Relaxed structures: Fd-3m Si(111) on R-3m Bi2Te2S(0001)

4 cells of Si(111) on 3 of Bi2Te2S(0001), with [1-10] along [10-10]; the film is strained by −4.0% and −4.0% in the plane and +2.2% along its normal. The learned potential PET-MAD placed the film on the substrate, for up to three pairs of terminations. DFT then relaxed up to 6 Å on each side of the interface, with the rest of the substrate held and the rest of the film rigid, and the same atoms of each slab alone.

The interface (Bi18H4S9Si64Te18), relaxed in r2SCAN+rVV10:
113
Lattice="0 7.3771 0 -6.3888 -3.6886 0 0 0 69.12" pbc="T T F"
Te -6.383 -3.685 7.225
Te -4.253 0.003 7.225
Te -2.124 3.692 7.225
Bi -4.254 -2.454 8.997
Bi -6.384 1.235 8.997
Bi -2.124 1.235 8.997
S -6.384 -1.227 10.739
S -2.125 -1.227 10.739
S -4.254 2.462 10.739
Bi -4.259 0 12.464
Bi 0 0 12.464
Bi -2.13 3.689 12.464
Te -4.259 -2.459 14.241
Te -2.13 1.23 14.241
Te 0 4.918 14.241
Te -2.13 -1.23 17.42
Te -4.259 2.459 17.42
Te 0 2.459 17.42
Bi -4.259 0 19.197
Bi 0 0 19.197
Bi -2.13 3.689 19.197
S -4.259 -2.459 20.927
S -2.13 1.23 20.927
S 0 4.918 20.927
Bi -2.13 -1.23 22.657
Bi -4.259 2.459 22.657
Bi 0 2.459 22.657
Te -4.259 0 24.434
Te 0 0 24.434
Te -2.13 3.689 24.434
Te -4.259 -2.459 27.614
Te -2.13 1.23 27.614
Te 0 4.918 27.614
Bi -2.13 -1.23 29.391
Bi -4.259 2.459 29.391
Bi 0 2.459 29.391
S -4.242 0.003 31.083
S -2.233 3.686 31.137
S -6.379 3.628 31.214
Bi -2.221 1.164 32.853
Bi -4.183 4.89 32.859
Bi -0.029 5.006 32.867
Te -0.077 2.406 34.703
Te -4.253 2.516 34.733
Te -2.054 6.149 34.756
Si -3.873 0.141 36.974
Si -3.838 3.808 37.237
Si -0.629 2.068 37.274
Si -0.789 5.712 37.274
Si -5.926 0.24 38.015
Si -2.817 1.912 38
Si -5.992 3.833 37.991
Si -2.916 -1.639 38.088
Si -6.002 0.177 40.364
Si -2.777 1.981 40.353
Si -6.015 3.835 40.355
Si -2.848 5.666 40.412
Si -4.979 -1.688 41.231
Si -1.75 0.129 41.226
Si -4.916 2.006 41.21
Si -1.742 3.834 41.22
Si -4.941 -1.689 43.567
Si -1.747 0.155 43.567
Si -4.941 2 43.567
Si -1.747 3.844 43.567
Si -3.876 0.155 44.425
Si -0.682 1.999 44.425
Si -3.876 3.844 44.425
Si -0.682 5.688 44.425
Si -3.877 0.155 46.772
Si -0.682 2 46.772
Si -3.877 3.844 46.772
Si -0.682 5.688 46.772
Si -6.006 0.155 47.629
Si -2.811 1.999 47.629
Si -6.006 3.844 47.629
Si -2.811 5.688 47.629
Si -6.006 0.155 49.976
Si -2.812 1.999 49.976
Si -6.006 3.844 49.976
Si -2.812 5.688 49.976
Si -4.941 -1.689 50.833
Si -1.747 0.155 50.833
Si -4.941 1.999 50.833
Si -1.747 3.844 50.833
Si -4.941 -1.689 53.18
Si -1.747 0.155 53.18
Si -4.941 2 53.18
Si -1.747 3.844 53.18
Si -3.876 0.155 54.037
Si -0.682 1.999 54.037
Si -3.876 3.844 54.037
Si -0.682 5.688 54.037
Si -3.876 0.153 56.378
Si -0.682 1.997 56.378
Si -3.876 3.842 56.378
Si -0.682 5.686 56.378
Si -6.006 0.154 57.231
Si -2.811 1.998 57.231
Si -6.006 3.842 57.231
Si -2.811 5.687 57.231
Si -6.011 0.154 59.57
Si -2.817 1.998 59.57
Si -6.011 3.842 59.57
Si -2.817 5.687 59.57
Si -4.946 -1.69 60.401
Si -1.752 0.154 60.401
Si -4.946 1.998 60.401
Si -1.752 3.842 60.401
H -4.945 -1.688 61.894
H -1.75 0.157 61.894
H -4.945 2.001 61.894
H -1.75 3.845 61.894

The strained slab of Fd-3m Si(111) alone (H4Si64), relaxed in r2SCAN+rVV10:
68
Lattice="0 7.3771 0 -6.3888 -3.6886 0 0 0 38.4" pbc="T T F"
Si -5.018 0.113 6.414
Si -5.018 3.802 6.414
Si -3.895 -1.73 7.056
Si -3.895 1.958 7.056
Si -0.389 0.112 7.954
Si -1.794 1.956 7.96
Si -0.389 3.8 7.954
Si -1.794 5.645 7.96
Si -6.051 0.113 10.191
Si -2.748 1.959 10.172
Si -6.051 3.802 10.191
Si -2.748 5.647 10.172
Si -4.934 -1.731 10.977
Si -4.934 1.957 10.977
Si -1.755 0.114 11.109
Si -1.755 3.803 11.109
Si -4.997 -1.731 13.393
Si -1.803 0.113 13.393
Si -4.997 1.957 13.393
Si -1.803 3.802 13.393
Si -3.932 0.113 14.25
Si -0.738 1.957 14.25
Si -3.932 3.801 14.25
Si -0.738 5.646 14.25
Si -3.933 0.113 16.597
Si -0.738 1.958 16.597
Si -3.933 3.802 16.597
Si -0.738 5.646 16.597
Si -6.061 0.113 17.454
Si -2.867 1.957 17.454
Si -6.061 3.801 17.454
Si -2.867 5.646 17.454
Si -6.062 0.113 19.802
Si -2.868 1.958 19.802
Si -6.062 3.802 19.802
Si -2.868 5.646 19.802
Si -4.997 -1.731 20.659
Si -1.802 0.113 20.659
Si -4.997 1.957 20.659
Si -1.802 3.802 20.659
Si -4.997 -1.731 23.006
Si -1.803 0.113 23.006
Si -4.997 1.957 23.006
Si -1.803 3.802 23.006
Si -3.932 0.113 23.863
Si -0.738 1.957 23.863
Si -3.932 3.801 23.863
Si -0.738 5.646 23.863
Si -3.932 0.111 26.204
Si -0.738 1.955 26.204
Si -3.932 3.8 26.204
Si -0.738 5.644 26.204
Si -6.061 0.112 27.057
Si -2.867 1.956 27.057
Si -6.061 3.8 27.057
Si -2.867 5.645 27.057
Si -6.067 0.112 29.396
Si -2.873 1.956 29.396
Si -6.067 3.801 29.396
Si -2.873 5.645 29.396
Si -5.002 -1.732 30.227
Si -1.807 0.112 30.227
Si -5.002 1.956 30.227
Si -1.807 3.801 30.227
H -5 -1.73 31.72
H -1.806 0.115 31.72
H -5 1.959 31.72
H -1.806 3.803 31.72
